Relaxed surfaces of Y4Ga2O (P21/m)

Miller indices refer to the conventional cell with roughly a = 6.4 Å, b = 6.8 Å, c = 8.4 Å, beta = 109.1°. A slab's termination, or an adsorbate's site, needn't be the most stable one. Unless it was free, the lattice is the bulk crystal's, which may come from another functional.

A (10-1) slab (8 Ga, 4 O and 16 Y atoms), relaxed in RPBE:
28
Lattice="6.8481 0 0 0 8.8201 0 0 0 25.125" pbc="T T F"
Ga 1.712 2.092 7.675
Y 1.712 5.03 7.952
Y 0.026 8.552 8.295
Y 3.398 8.552 8.295
Ga 5.136 6.115 8.434
Y 5.136 3.072 8.718
O 5.136 0.887 8.959
O 1.712 4.739 10.053
Y 1.712 2.609 10.704
Ga 1.712 8.405 10.895
Y 0.014 5.8 11.061
Y 3.41 5.8 11.061
Y 5.136 0.402 11.32
Ga 5.136 3.368 11.676
Ga 1.712 4.704 13.449
Y 1.712 7.671 13.805
Y 3.438 2.272 14.064
Y 6.834 2.272 14.064
Ga 5.136 8.487 14.23
Y 5.136 5.463 14.421
O 5.136 3.333 15.072
O 1.712 7.186 16.166
Y 1.712 5.001 16.407
Ga 1.712 1.957 16.691
Y 3.45 8.34 16.83
Y 6.822 8.34 16.83
Y 5.136 3.042 17.173
Ga 5.136 5.98 17.45

A (10-1) slab with H added as an adsorbate (8 Ga, 1 H, 4 O and 16 Y atoms), relaxed in RPBE with the first 18 atoms held:
29
Lattice="6.8481 0 0 0 8.8201 0 0 0 25.125" pbc="T T F"
Ga 1.712 2.092 6.425
Y 1.712 5.03 6.702
Y 0.026 8.552 7.045
Y 3.398 8.552 7.045
Ga 5.136 6.115 7.184
Y 5.136 3.072 7.468
O 5.136 0.887 7.709
O 1.712 4.739 8.803
Y 1.712 2.609 9.454
Ga 1.712 8.405 9.645
Y 0.014 5.8 9.811
Y 3.41 5.8 9.811
Y 5.136 0.402 10.07
Ga 5.136 3.368 10.426
Ga 1.712 4.704 12.199
Y 1.712 7.671 12.555
Y 3.438 2.272 12.814
Y 6.834 2.272 12.814
Ga 5.131 8.49 12.991
Y 5.138 5.458 13.209
O 5.138 3.316 13.811
O 1.707 7.184 14.963
Y 1.735 5.016 15.179
Ga 1.687 1.938 15.347
Y 6.772 8.316 15.619
Y 3.465 8.355 15.623
Y 5.155 2.907 15.897
Ga 5.096 5.903 16.208
H 5.132 0.769 16.653

A (10-1) slab with OH added as an adsorbate (8 Ga, 1 H, 5 O and 16 Y atoms), relaxed in RPBE with the first 18 atoms held:
30
Lattice="6.8481 0 0 0 8.8201 0 0 0 25.125" pbc="T T F"
Ga 1.712 2.092 6.425
Y 1.712 5.03 6.702
Y 0.026 8.552 7.045
Y 3.398 8.552 7.045
Ga 5.136 6.115 7.184
Y 5.136 3.072 7.468
O 5.136 0.887 7.709
O 1.712 4.739 8.803
Y 1.712 2.609 9.454
Ga 1.712 8.405 9.645
Y 0.014 5.8 9.811
Y 3.41 5.8 9.811
Y 5.136 0.402 10.07
Ga 5.136 3.368 10.426
Ga 1.712 4.704 12.199
Y 1.712 7.671 12.555
Y 3.438 2.272 12.814
Y 6.834 2.272 12.814
Ga 5.138 8.493 12.998
Y 5.137 5.449 13.191
O 5.136 3.317 13.794
O 1.712 7.198 14.949
Y 1.718 5.034 15.185
Ga 1.708 1.95 15.324
Y 3.471 8.364 15.644
Y 6.799 8.356 15.645
Y 5.14 2.927 15.899
Ga 5.13 5.908 16.186
O 5.136 0.81 16.887
H 5.135 0.598 17.838

A (10-1) slab with Y4O beyond the crystal's formula (14 Ga, 8 O and 32 Y atoms, net moment 2.9 μB), relaxed in r2SCAN:
54
Lattice="8.7244 0 0 0 13.4841 0 0 0 25.0373" pbc="T T F"
Ga 2.259 11.716 7.739
Y 5.198 5.328 7.941
Y 5.16 11.849 8.002
Y 8.375 3.337 8.243
Y 8.581 6.677 8.332
Y 8.54 10.119 8.332
Y 8.638 13.377 8.296
Ga 6.168 1.521 8.526
Ga 6.161 8.347 8.52
Y 3.151 1.517 8.695
Y 3.151 8.673 8.773
O 0.985 1.717 8.863
O 0.992 8.399 8.996
O 4.605 5.095 9.929
O 4.821 11.79 10.089
Ga 8.287 5.022 10.749
Y 2.53 5.055 10.65
Y 2.679 11.779 10.689
Y 5.686 3.397 10.945
Ga 8.414 11.797 10.956
Y 5.681 6.72 11.079
Y 5.844 10.117 11.1
Y 5.82 13.461 11.146
Y 0.427 1.718 11.212
Y 0.438 8.41 11.338
Ga 3.347 1.693 11.589
Ga 3.36 8.489 11.68
Ga 4.704 4.996 13.357
Ga 4.717 11.791 13.448
Y 7.626 5.074 13.699
Y 7.637 11.766 13.826
Y 2.245 0.023 13.892
Y 2.221 3.367 13.938
Y 2.383 6.764 13.958
Ga 8.375 1.688 14.082
Y 2.379 10.087 14.092
Y 5.386 1.705 14.349
Ga 8.502 8.462 14.288
Y 5.535 8.429 14.387
O 3.244 1.694 14.948
O 3.459 8.389 15.108
O 7.072 5.085 16.041
O 7.079 11.768 16.174
Y 4.913 4.811 16.264
Y 4.913 11.967 16.342
Ga 1.903 5.137 16.518
Ga 1.896 11.963 16.511
Y 8.151 0.108 16.741
Y 8.249 3.365 16.706
Y 8.208 6.807 16.705
Y 8.414 10.147 16.794
Y 2.904 1.635 17.035
Y 2.866 8.157 17.097
Ga 5.805 1.768 17.298

A (10-1) slab with Y4O beyond the crystal's formula (6 Ga, 4 O and 16 Y atoms, net moment 5.2 μB), relaxed in r2SCAN:
26
Lattice="6.7421 0 0 0 8.7244 0 0 0 24.5984" pbc="T T F"
Y 1.686 2.453 7.761
Y 0.033 5.782 8.112
Y 3.338 5.782 8.112
Ga 5.057 3.45 8.294
Y 5.057 0.455 8.553
O 5.057 7.014 8.661
O 1.686 1.936 9.783
Y 1.686 8.556 10.428
Ga 1.686 5.594 10.567
Y 0.018 3.01 10.829
Y 3.353 3.01 10.829
Y 5.057 6.436 11.077
Ga 5.057 0.63 11.425
Ga 1.686 2.058 13.173
Y 1.686 4.976 13.522
Y 3.389 8.402 13.77
Y 6.724 8.402 13.77
Ga 5.057 5.818 14.031
Y 5.057 2.857 14.17
O 5.057 0.752 14.816
O 1.686 4.399 15.937
Y 1.686 2.233 16.045
Ga 1.686 7.962 16.304
Y 3.404 5.63 16.487
Y 6.709 5.63 16.487
Y 5.057 0.235 16.837

A (10-1) slab with Y4O beyond the crystal's formula (14 Ga, 8 O and 32 Y atoms, net moment 6.1 μB), relaxed in r2SCAN:
54
Lattice="6.7421 0 0 0 17.4488 0 0 0 25.0373" pbc="T T F"
Ga 1.686 2.212 7.661
Y 1.686 5.142 7.992
Y 1.686 13.805 7.957
Y 0.045 17.264 8.252
Y 3.326 17.264 8.252
Y 0.034 8.494 8.356
Y 3.337 8.494 8.356
Ga 5.057 14.863 8.5
Ga 5.057 6.162 8.57
Y 5.057 3.112 8.676
Y 5.057 11.893 8.778
O 5.057 0.944 8.947
O 5.057 9.725 8.891
O 1.686 13.394 9.987
O 1.686 4.72 10.064
Y 1.686 2.593 10.621
Y 1.686 11.286 10.673
Ga 1.686 8.339 10.831
Ga 1.686 17.049 10.84
Y 0.014 14.463 11.037
Y 3.357 14.463 11.037
Y 0.022 5.738 11.104
Y 3.349 5.738 11.104
Y 5.057 0.402 11.25
Y 5.057 9.164 11.294
Ga 5.057 3.326 11.596
Ga 5.057 12.078 11.663
Ga 1.686 4.738 13.441
Ga 1.686 13.435 13.375
Y 1.686 16.349 13.743
Y 1.686 7.662 13.787
Y 3.393 2.326 13.933
Y 6.72 2.326 13.933
Y 3.385 11.05 14.001
Y 6.728 11.05 14.001
Ga 5.057 8.464 14.197
Ga 5.057 17.175 14.207
Y 5.057 5.472 14.416
Y 5.057 14.227 14.365
O 5.057 3.344 14.974
O 5.057 12.119 15.051
O 1.686 7.12 16.09
O 1.686 15.788 16.146
Y 1.686 13.62 16.259
Y 1.686 4.952 16.362
Ga 1.686 1.902 16.467
Ga 1.686 10.651 16.537
Y 3.406 17.019 16.681
Y 6.708 17.019 16.681
Y 3.416 8.249 16.785
Y 6.697 8.249 16.785
Y 5.057 2.923 17.045
Y 5.057 11.708 17.081
Ga 5.057 5.853 17.376

A (10-1) slab (8 Ga, 4 O and 16 Y atoms, net moment 1.2 μB), relaxed in r2SCAN:
28
Lattice="6.7421 0 0 0 8.7244 0 0 0 25.0373" pbc="T T F"
Ga 1.686 2.253 7.682
Y 1.686 5.154 7.989
Y 0.049 8.607 8.282
Y 3.322 8.607 8.282
Ga 5.057 6.209 8.605
Y 5.057 3.18 8.677
O 5.057 1.011 8.934
O 1.686 4.827 10.062
Y 1.686 2.685 10.637
Ga 1.686 8.435 10.929
Y 0.014 5.815 11.123
Y 3.357 5.815 11.123
Y 5.057 0.466 11.232
Ga 5.057 3.381 11.61
Ga 1.686 4.683 13.427
Y 1.686 7.598 13.806
Y 3.385 2.249 13.914
Y 6.728 2.249 13.914
Ga 5.057 8.354 14.109
Y 5.057 5.38 14.401
O 5.057 3.237 14.975
O 1.686 7.053 16.104
Ga 1.686 1.856 16.432
Y 1.686 4.884 16.36
Y 3.42 8.182 16.755
Y 6.693 8.182 16.755
Y 5.057 2.91 17.049
Ga 5.057 5.812 17.355

A (10-1) slab with Y12O3 beyond the crystal's formula (10 Ga, 8 O and 32 Y atoms, net moment 8.3 μB), relaxed in r2SCAN:
50
Lattice="8.7244 0 0 0 13.4841 0 0 0 24.5984" pbc="T T F"
Y 2.435 5.5 7.643
Y 2.278 11.477 7.833
O 6.824 1.592 7.93
Y 6.025 3.572 8.141
Y 5.825 10.281 8.14
Y 5.127 0.261 8.16
Y 5.745 6.791 8.197
Ga 3.395 8.493 8.307
Y 0.189 1.389 8.362
Y 0.397 8.44 8.672
O 6.956 8.51 8.712
O 1.991 5.111 9.636
O 1.832 11.668 9.875
Y 8.625 4.859 10.346
Ga 5.513 11.97 10.446
Y 3.152 3.374 10.472
Ga 5.695 5.114 10.641
Y 8.488 11.677 10.617
Y 2.859 13.416 10.848
Y 2.968 6.735 10.914
Y 3.084 10.12 10.909
Y 6.454 8.426 11.119
Y 6.298 1.608 11.223
Ga 0.559 1.754 11.229
Ga 0.632 8.595 11.56
Ga 2.056 4.889 13.039
Ga 2.129 11.73 13.369
Y 5.114 11.876 13.376
Y 4.959 5.058 13.479
Y 8.329 3.364 13.69
Y 8.445 6.749 13.684
Y 8.553 0.068 13.751
Y 2.925 1.807 13.981
Ga 5.718 8.37 13.957
Y 8.261 10.11 14.126
Ga 5.899 1.514 14.152
Y 2.787 8.626 14.252
O 0.856 1.816 14.723
O 0.697 8.373 14.962
Y 2.291 5.044 15.926
O 4.456 4.974 15.886
Y 2.5 12.095 16.236
Ga 8.018 4.991 16.291
Y 5.667 6.693 16.401
Y 6.285 13.223 16.438
Y 5.588 3.203 16.459
Y 5.388 9.912 16.457
O 4.588 11.892 16.668
Y 0.41 2.007 16.765
Y 0.253 7.984 16.955

A (10-1) slab (8 Ga, 4 O and 16 Y atoms, net moment 1.6 μB), relaxed in r2SCAN:
28
Lattice="6.7421 0 0 0 8.7244 0 0 0 26.0882" pbc="T T F"
O 1.686 2.628 7.761
Y 1.686 0.57 8.305
Y 0.057 3.606 8.778
Y 3.314 3.606 8.778
Y 5.057 6.854 8.921
Ga 1.686 6.399 8.951
Ga 5.057 1.119 9.068
Ga 1.686 2.28 11.052
Y 0.011 8.551 11.388
Y 3.36 8.551 11.388
Y 1.686 5.198 11.578
Ga 5.057 5.969 11.814
Y 5.057 2.931 12.03
O 5.057 0.79 12.436
O 1.686 4.586 13.652
Y 1.686 2.445 14.058
Ga 1.686 8.132 14.274
Y 5.057 0.178 14.51
Y 3.382 5.549 14.7
Y 6.731 5.549 14.7
Ga 5.057 3.096 15.037
Ga 1.686 4.257 17.02
Ga 5.057 7.702 17.137
Y 1.686 7.247 17.168
Y 3.428 1.77 17.31
Y 6.685 1.77 17.31
Y 5.057 4.806 17.783
O 5.057 2.749 18.327

A (10-1) slab with Ga2Y8 beyond the crystal's formula (14 Ga, 6 O and 32 Y atoms, net moment 5.8 μB), relaxed in r2SCAN:
52
Lattice="11.0259 0 0 2.7807 10.6695 0 0 0 25.0373" pbc="T T F"
Y 5.18 2.037 7.933
Y 11.836 7.386 7.94
Ga 2.998 0.119 7.967
Y 6.941 5.244 8.263
Y 4.659 7.842 8.317
Y 2.8 10.503 8.289
Y 8.8 2.431 8.365
Ga 4.011 4.96 8.488
Ga 10.842 10.308 8.512
Y 8.154 8.892 8.786
Y 1.656 3.018 8.858
O 6.684 7.271 8.949
O 10.81 1.887 9.009
O 11.546 6.821 9.922
Ga 7.546 3.744 10.71
Y 10.014 5.435 10.701
Ga 3.398 9.076 10.814
Y 3.05 0.114 10.882
Y 2.493 6.213 10.861
Y 6.636 0.854 10.995
Y 4.502 3.463 11.062
Y 11.339 8.743 11.106
Y 10.342 1.459 11.339
Y 6.252 6.816 11.308
Ga 1.55 3.454 11.747
Ga 8.418 8.81 11.686
Ga 4.831 1.477 13.291
Ga 11.77 6.791 13.351
Y 7.065 3.473 13.698
Y 2.909 8.784 13.729
Y 8.849 6.857 13.931
Y 1.879 1.468 13.975
Y 10.771 4.077 14.043
Y 3.331 4.817 14.155
Ga 5.763 6.524 14.223
Y 6.669 9.388 14.176
Ga 9.861 1.187 14.327
Y 10.173 10.166 14.336
O 8.641 8.78 15.115
O 6.597 3.045 16.029
O 2.477 8.329 16.088
Y 4.725 1.913 16.18
Y 12.033 6.709 16.251
Ga 9.345 5.293 16.525
Ga 5.151 10.641 16.549
Y 8.607 2.5 16.672
Y 6.361 5.097 16.748
Y 4.503 7.759 16.721
Y 13.246 10.356 16.774
Y 1.201 2.894 17.104
Ga 3.383 4.813 17.07
Y 8.352 8.215 17.098

A (10-1) slab with Y8 beyond the crystal's formula (12 Ga, 6 O and 32 Y atoms, net moment 10.5 μB), relaxed in r2SCAN:
50
Lattice="6.7421 0 0 0 17.4488 0 0 0 24.5984" pbc="T T F"
Y 1.686 2.5 7.774
Y 1.686 11.208 7.879
Y 0.027 14.537 8.035
Y 3.344 14.537 8.035
Y 0.033 5.837 8.194
Y 3.338 5.837 8.194
Ga 5.057 3.492 8.321
Ga 5.057 12.221 8.271
Y 5.057 0.492 8.536
O 5.057 15.774 8.592
Y 5.057 9.248 8.728
O 5.057 7.053 8.797
O 1.686 1.948 9.787
Y 1.686 17.278 10.411
Y 1.686 8.658 10.488
Ga 1.686 14.283 10.456
Ga 1.686 5.67 10.658
Y 0.022 3.023 10.846
Y 3.349 3.023 10.846
Y 3.374 11.75 10.788
Y 6.739 11.75 10.788
Y 5.057 15.164 11.011
Y 5.057 6.419 11.165
Ga 5.057 0.626 11.413
Ga 5.057 9.391 11.581
Ga 1.686 10.746 13.017
Ga 1.686 2.062 13.186
Y 1.686 13.718 13.433
Y 1.686 4.973 13.588
Y 0.003 8.387 13.81
Y 3.368 8.387 13.81
Y 3.393 17.114 13.753
Y 6.72 17.114 13.753
Ga 5.057 14.467 13.941
Ga 5.057 5.853 14.143
Y 5.057 11.479 14.111
Y 5.057 2.859 14.187
O 5.057 0.74 14.812
O 1.686 13.084 15.801
Y 1.686 10.889 15.87
O 1.686 4.362 16.006
Y 1.686 2.196 16.063
Ga 1.686 7.916 16.328
Ga 1.686 16.645 16.277
Y 3.404 14.3 16.405
Y 6.709 14.3 16.405
Y 3.398 5.6 16.564
Y 6.715 5.6 16.564
Y 5.057 8.929 16.719
Y 5.057 0.188 16.824

A (10-1) slab with Y8 beyond the crystal's formula (12 Ga, 6 O and 32 Y atoms, net moment 7 μB), relaxed in r2SCAN:
50
Lattice="8.7244 0 0 0 13.4841 0 0 0 24.5984" pbc="T T F"
Y 2.569 5.136 7.789
Y 2.466 11.98 7.761
Y 5.971 13.445 8.026
Y 5.871 3.325 8.082
Y 5.84 6.663 8.106
Y 5.672 10.106 8.102
Ga 3.421 8.275 8.309
Ga 3.54 1.608 8.374
Y 0.541 1.72 8.453
Y 0.411 8.482 8.552
O 6.974 8.433 8.673
O 1.875 5.013 9.757
O 1.876 11.85 9.759
Y 8.49 4.89 10.418
Y 8.472 11.858 10.354
Ga 5.51 5.074 10.521
Ga 5.505 11.82 10.459
Y 2.991 3.376 10.841
Y 2.952 10.146 10.765
Y 2.907 6.708 10.879
Y 2.93 13.476 10.893
Y 6.381 8.387 11.09
Y 6.334 1.663 11.183
Ga 0.541 1.74 11.365
Ga 0.584 8.485 11.409
Ga 2.104 4.999 13.189
Ga 2.147 11.745 13.233
Y 5.078 11.822 13.415
Y 5.032 5.097 13.508
Y 8.483 0.009 13.706
Y 8.506 6.776 13.719
Y 8.46 3.338 13.834
Y 8.422 10.108 13.758
Ga 5.907 1.664 14.139
Ga 5.902 8.41 14.077
Y 2.94 1.626 14.245
Y 2.923 8.594 14.18
O 0.812 1.634 14.84
O 0.813 8.471 14.842
O 4.438 5.051 15.926
Y 2.278 5.002 16.046
Y 2.147 11.764 16.145
Ga 7.873 11.877 16.224
Ga 7.991 5.21 16.289
Y 5.741 3.378 16.497
Y 5.572 6.821 16.493
Y 5.542 10.16 16.517
Y 5.442 0.039 16.572
Y 0.222 1.504 16.837
Y 0.119 8.349 16.809

A (10-1) slab with N added as an adsorbate (8 Ga, 1 N, 4 O and 16 Y atoms), relaxed in RPBE with the first 18 atoms held:
29
Lattice="6.8481 0 0 0 8.8201 0 0 0 25.125" pbc="T T F"
Ga 1.712 2.092 6.425
Y 1.712 5.03 6.702
Y 0.026 8.552 7.045
Y 3.398 8.552 7.045
Ga 5.136 6.115 7.184
Y 5.136 3.072 7.468
O 5.136 0.887 7.709
O 1.712 4.739 8.803
Y 1.712 2.609 9.454
Ga 1.712 8.405 9.645
Y 0.014 5.8 9.811
Y 3.41 5.8 9.811
Y 5.136 0.402 10.07
Ga 5.136 3.368 10.426
Ga 1.712 4.704 12.199
Y 1.712 7.671 12.555
Y 3.438 2.272 12.814
Y 6.834 2.272 12.814
Ga 5.098 8.321 12.888
Y 5.14 5.349 13.1
O 5.139 3.245 13.801
O 1.696 7.303 14.841
Y 1.737 5.204 15.18
Ga 1.69 2.198 15.337
Y 3.449 8.587 15.669
Y 6.762 8.552 15.651
Y 5.144 2.991 16.004
Ga 5.075 6.076 15.964
N 5.124 0.935 16.37

A (10-1) slab with N added as an adsorbate (8 Ga, 1 N, 4 O and 16 Y atoms), relaxed in RPBE with the first 18 atoms held:
29
Lattice="6.8481 0 0 0 8.8201 0 0 0 25.125" pbc="T T F"
Ga 1.712 2.092 6.425
Y 1.712 5.03 6.702
Y 0.026 8.552 7.045
Y 3.398 8.552 7.045
Ga 5.136 6.115 7.184
Y 5.136 3.072 7.468
O 5.136 0.887 7.709
O 1.712 4.739 8.803
Y 1.712 2.609 9.454
Ga 1.712 8.405 9.645
Y 0.014 5.8 9.811
Y 3.41 5.8 9.811
Y 5.136 0.402 10.07
Ga 5.136 3.368 10.426
Ga 1.712 4.704 12.199
Y 1.712 7.671 12.555
Y 3.438 2.272 12.814
Y 6.834 2.272 12.814
Ga 5.198 8.431 12.982
Y 5.035 5.441 13.275
O 5.154 3.29 13.836
O 1.668 7.21 14.83
Y 1.728 5.006 15.167
Ga 2.035 1.895 15.428
Y 3.633 7.883 15.537
N 3.923 5.407 15.615
Y 0.143 8.535 15.574
Y 4.757 3.289 15.941
Ga 5.741 6.039 16.387

A (120) slab (16 Ga, 8 O and 32 Y atoms, net moment 3.8 μB), relaxed in r2SCAN:
56
Lattice="8.3757 0 0 -4.1762 13.8485 0 0 0 25.9028" pbc="T T F"
O 3.12 9.876 7.791
Ga 7.255 2.665 8.073
Y 1.126 0.853 8.26
Ga 3.141 3.168 8.338
Y 3.047 7.867 8.386
Y 4.938 10.851 8.388
Y 5.061 0.875 8.514
Y -0.963 8.04 8.618
Y 1.366 10.914 8.58
Y 5.461 4.893 9.002
Y 0.77 4.648 9.078
O -0.994 5.966 9.177
Ga -1.089 12.502 9.266
Ga 3.235 12.988 9.416
Ga 5.125 8.173 10.488
O 5.165 1.304 10.674
Ga 1.118 8.48 10.693
Y 7.105 2.252 11.147
Y 3.377 2.427 11.326
Y 3.064 6.194 11.442
Y 0.995 13.123 11.445
Y -0.983 6.39 11.476
Y -3.046 13.213 11.493
Y -1.256 10.098 11.654
Y 3.357 10.232 11.82
Ga 0.982 4.115 12.2
O -3.091 11.151 12.292
Ga 5.344 4.409 12.352
O 3.114 6.699 13.611
Ga 3.056 13.441 13.551
Ga -0.959 13.735 13.702
Y 5.042 7.618 14.083
Y 1.279 7.752 14.249
Y 3.07 4.637 14.41
Y 1.006 11.46 14.427
Y -0.971 4.727 14.458
Y -3.04 11.656 14.461
Y 0.822 1.574 14.576
Y 5.471 1.749 14.756
O 7.41 2.697 15.229
Ga -1.095 9.37 15.209
Ga 3.274 9.677 15.415
Ga 5.164 4.862 16.486
Ga 1.112 5.348 16.637
O 1.017 11.884 16.726
Y -0.747 13.202 16.825
Y 2.938 12.957 16.901
Y -1.342 6.936 17.323
Y 0.986 9.81 17.285
Y -0.861 3.126 17.389
Y 3.461 6.999 17.515
Y 5.352 9.983 17.517
Ga 1.059 0.834 17.565
Y 3.073 3.148 17.643
Ga 5.32 1.336 17.83
O 5.279 7.974 18.112

A (011) slab (8 Ga, 4 O and 16 Y atoms, net moment 1.3 μB), relaxed in r2SCAN with the first 12 atoms held:
28
Lattice="6.3985 0 0 2.7333 10.3989 0 0 0 23.7726" pbc="T T F"
Y 5.81 3.268 9.907
Ga 8.425 7.879 10.408
Y 3.861 10.3 10.526
Y 2.537 4.966 10.641
Ga 3.321 2.017 10.972
Y 5.569 7.196 10.99
Ga 6.743 5.069 12.801
Y 7.228 10.289 12.783
Y 1.128 2.12 13.132
Y 2.537 7.185 13.247
Ga 4.372 9.606 13.365
Y 4.254 3.818 13.866
Y 7.212 6.076 7.926
Y 3.815 8.264 7.931
Ga 0.323 0.919 7.951
Y 2.645 2.837 8.103
Ga 4.317 5.43 8.278
O 1.213 4.252 8.954
Y 7.01 9.983 9.004
O 5.193 8.841 9.5
O 7.604 8.644 14.273
O 2.452 2.833 14.819
Y 5.787 7.502 14.768
Ga 5.747 1.656 15.495
Y 7.419 4.249 15.67
Y 2.852 1.01 15.847
Ga 3.342 6.167 15.822
Y 2.583 9.221 15.842

A (102) slab (16 Ga, 8 O and 32 Y atoms, net moment 5.2 μB), relaxed in r2SCAN with the first 26 atoms held:
56
Lattice="6.7421 0 0 0 17.432 0 0 0 25.9634" pbc="T T F"
Ga 1.686 7.973 10.877
Y 1.686 13.566 10.925
Ga 1.686 16.53 11.258
Y 3.397 1.652 11.44
Y 6.716 1.652 11.44
Y 1.686 5.021 11.374
Y 0.026 10.41 11.617
Y 3.345 10.41 11.617
Y 5.057 7.041 11.683
Ga 5.057 12.964 11.799
Y 5.057 15.928 12.132
Ga 5.057 4.089 12.18
O 5.057 0.67 12.501
O 1.686 5.691 13.462
Ga 1.686 2.272 13.783
Y 1.686 7.865 13.831
Ga 1.686 10.829 14.164
Y 3.397 13.383 14.346
Y 6.716 13.383 14.346
Y 1.686 16.752 14.281
Y 0.026 4.71 14.523
Y 3.345 4.71 14.523
Y 5.057 1.34 14.589
Ga 5.057 7.264 14.705
Y 5.057 10.227 15.038
Ga 5.057 15.82 15.086
O 1.686 17.369 7.688
Ga 1.686 13.701 8.062
Y 1.686 1.973 8.235
Ga 1.686 4.937 8.398
Y 1.686 10.767 8.522
Y 0.017 7.47 8.599
Y 3.354 7.47 8.599
Y 0.077 16.253 8.564
Y 3.294 16.253 8.564
Ga 5.057 1.174 8.933
Y 5.057 12.812 8.859
Ga 5.057 9.886 9.116
Y 5.057 4.182 9.275
O 5.057 6.382 9.424
O 1.686 11.394 10.565
O 5.057 12.399 15.398
O 1.686 17.411 16.54
Y 1.686 2.179 16.689
Ga 1.686 13.907 16.847
Ga 1.686 5.187 17.031
Y 1.686 10.982 17.105
Y 3.448 7.54 17.399
Y 6.665 7.54 17.399
Y 5.057 13.026 17.441
Y 3.388 16.324 17.365
Y 6.725 16.324 17.365
Ga 5.057 1.425 17.565
Y 5.057 4.388 17.729
Ga 5.057 10.092 17.901
O 5.057 6.424 18.275

A (021) slab (16 Ga, 8 O and 32 Y atoms, net moment 1.9 μB), relaxed in r2SCAN:
56
Lattice="6.3985 0 0 -0.9319 17.2099 0 0 0 27.2607" pbc="T T F"
Y 0.678 4.712 8.206
Y 1.293 16.739 8.232
Y 5.553 8.134 8.286
O 5.389 3.527 8.429
Ga 4.143 15.718 8.567
Ga 2.089 2.28 8.971
Y 3.62 11.247 9.017
Y 5.534 1.466 9.102
Ga 0.718 10.513 9.179
O 3.991 9.158 9.399
Y 3.928 4.482 9.632
Y 0.167 13.388 9.686
Y 2.196 8.015 10.122
Ga -0.552 16.182 10.571
Ga -0.311 6.432 10.671
Y 5.301 9.279 11.328
Y 3.323 14.66 11.269
Y 2.621 0.754 11.381
O 1.514 13.411 11.396
Ga 4.775 12.168 11.835
Y 0.884 3.838 11.881
Ga 4.41 3.043 12.238
Y 1.866 11.383 12.197
O 1.244 1.843 12.728
Y 3.843 5.897 12.788
Y 0.183 14.408 12.881
Y 5.865 0.658 13.214
Ga 3.016 8.826 13.33
Ga 2.45 16.308 13.93
Y 0.534 7.266 14.047
Y 5.284 10.726 14.38
Y 2.555 2.027 14.472
O 5.154 6.081 14.532
Ga 1.988 4.88 15.023
Y 3.6 13.751 15.063
Y 5.515 4.085 15.38
Ga 0.692 12.965 15.425
Y 3.777 7.17 15.88
O 3.953 11.722 15.865
Y 0.166 15.855 15.933
Y 2.144 10.474 15.992
Ga 0.311 1.492 16.59
Ga -0.38 8.952 16.69
Y 3.27 17.119 17.138
Y 2.471 3.442 17.629
Y 5.299 11.746 17.575
O 1.475 15.975 17.862
Ga 4.749 14.621 18.082
Y 0.865 6.458 18.159
Y 1.846 13.887 18.243
Ga 4.31 5.643 18.29
Ga 1.324 9.415 18.694
O 1.009 4.397 18.832
Y 4.174 8.394 19.028
Y -0.086 16.999 18.975
Y 5.721 3.212 19.054

A (11-1) slab (12 Ga, 6 O and 24 Y atoms, net moment 3.5 μB), relaxed in r2SCAN:
42
Lattice="8.7244 0 0 2.6881 8.8978 0 0 0 27.9837" pbc="T T F"
Ga 5.898 4.687 7.943
Y 2.949 4.242 7.988
O 9.599 4.652 8.117
Y 8.35 2.989 8.446
Y 5.142 7.474 8.364
Ga 2.159 1.409 9.042
Y 5.027 1.353 9.559
Y 9.015 6.087 9.687
Ga 3.249 6.197 10.11
Y 8.537 0.25 10.588
Y 5.76 4.737 10.799
O 4.673 2.797 11.076
Y 2.536 3.224 11.46
Ga 8.254 3.199 11.557
Ga 8.597 8.144 11.89
Y 5.562 8.168 12.117
O 3.437 8.6 12.511
Y 5.647 2.195 12.938
Y 2.38 6.72 12.935
Ga 4.787 5.072 13.615
Y 7.742 5.063 13.901
Y 9.046 1.196 14.082
Ga 3.277 1.186 14.368
Y 2.417 4.064 15.045
Y 8.372 8.436 15.049
O 7.315 6.556 15.472
Y 5.19 6.989 15.866
Ga 2.156 7.012 16.093
Ga 8.535 3.06 16.427
Y 5.528 3.035 16.524
O 3.391 3.462 16.908
Y 2.304 1.522 17.185
Y 8.252 6.009 17.396
Ga 4.816 0.062 17.874
Y 7.774 0.172 18.297
Y 3.038 4.906 18.425
Ga 5.905 4.85 18.942
Y 8.439 3.27 19.538
Y 5.611 7.683 19.619
O 7.189 1.606 19.866
Ga 2.166 1.572 20.04
Y 5.115 2.017 19.996

A (121) slab (16 Ga, 8 O and 32 Y atoms, net moment 3.9 μB), relaxed in r2SCAN:
56
Lattice="11.0259 0 0 -2.6493 11.7921 0 0 0 25.6352" pbc="T T F"
O 8.87 1.818 7.739
Y 3.84 8.913 8.184
Y 6.621 11.508 8.197
Y -0.485 2.968 8.26
Ga 6.832 8.526 8.307
Ga 1.033 9.373 8.527
Y 7.166 2.463 8.928
Y 0.555 6.532 9.122
Y 3.804 0.368 9.346
Y 7.993 6.09 9.532
Ga 4.052 11.493 9.556
Ga 0.772 0.688 9.791
O -1.248 7.242 10.036
Y -1.558 9.449 9.952
O 3.969 8.178 10.227
Ga 4.831 3.113 10.713
Y 1.803 3.419 10.721
Y 4.502 6.088 10.655
Ga 9.742 3.933 10.855
Y 5.749 9.344 10.891
Y 2.212 9.01 11.303
Y 9.454 1.076 11.722
Ga 1.901 6.096 12.076
Y 5.928 0.722 12.182
Y -1.053 6.649 12.202
Ga 7.009 6.994 12.332
Y 7.345 4.021 12.673
O 7.718 1.847 12.813
O 1.869 2.784 12.822
Y 2.242 0.61 12.962
Ga -0.071 9.429 13.303
Y 7.991 9.774 13.433
Y 3.659 3.909 13.453
Ga 5.037 10.327 13.56
Y 0.133 3.555 13.913
Y 4.726 7.413 14.332
Y 1.189 7.079 14.744
Ga -0.155 0.698 14.78
Y 7.785 1.212 14.914
Ga 4.757 1.518 14.922
Y 2.436 10.336 14.981
O 2.969 8.245 15.408
O 8.186 9.181 15.599
Y 8.496 6.975 15.684
Ga 8.815 3.943 15.844
Ga 2.886 4.93 16.079
Y -1.055 10.333 16.103
Y 5.783 4.263 16.289
Y 6.383 9.891 16.513
Y 2.421 2.168 16.707
Ga 5.905 7.051 17.109
Ga 0.106 7.897 17.328
Y 10.072 1.664 17.375
Y 0.317 4.915 17.438
Y 3.098 7.51 17.451
O 0.717 2.813 17.896
